Orthorhombic TlCu2Bi from first principles

TlCu2Bi was derived from InAu2Bi (Pmmn; itself a constructed crystal) by replacing Au by Cu, then replacing In by Tl.

Method
The geometry is from r2SCAN (500 eV cutoff) under symmetry constraints. Values from the hybrid HSE06, PBEsol and the machine-learned potential PET-OMat-S follow a separate relaxation.

Computing times, on virtual CPUs of a shared Intel Xeon server
Method | k-points | One run
r2SCAN | 9×8×5 | 2.1 min on 1 CPU
PBEsol | 9×8×5 | 70 s on 1 CPU
r2SCAN+SOC | 9×8×5 | 4.5 min on 4 CPUs
HSEsol | 7×7×4 | 1.9 min on 6 CPUs
HSE06 | 7×7×4 | 1.8 min on 6 CPUs
PET-OMat-S | n/a | under 1 s on 1 CPU
One run is the wall time to compute the 8-atom cell from scratch, at fixed geometry with those k-points, plus any analysis of its bands, orbitals and charges, which differs between methods.

HSE06 tends to make a metal's bands too wide and its moments too large, so a GGA is often nearer to measurement. The density of states is a broadened average over interpolated bands, and can be 20% or more from the value at the Fermi level itself.

Structure
The crystal is orthorhombic, Pmmn (No. 59, origin choice 1), with a = 4.374 Å, b = 5.145 Å, c = 7.312 Å. Its sites are Tl 2a (0, 0, 0.917); Cu 4e (0, 0.254, 0.253); Bi 2b (1/2, 0, 0.406).

Stability
At 0 K, r2SCAN finds no imaginary vibration at the zone centre. In r2SCAN it is unstable against its elements.

Properties
Property | r2SCAN | HSE06 | PBEsol | PET-OMat-S
Formation energy (eV/atom) | 0.170 | 0.116 | 0.149 | 0.174
Volume per atom (Å³) | 20.57 | 21.02 | 20.04 | 21.34
Bulk modulus (GPa) | n/a | n/a | 77 | 58
Density of states at E_F (states/eV per atom) | 0.35 | 0.30 | 0.36 | n/a
Shear modulus (GPa) | n/a | n/a | 30 | 16
Debye temperature from elasticity (K) | n/a | n/a | 202 | 150
Highest phonon at Γ (cm⁻¹) | 189 | 192 | 202 | 208

It has no band gap in r2SCAN. It has none in HSEsol or HSE06 either.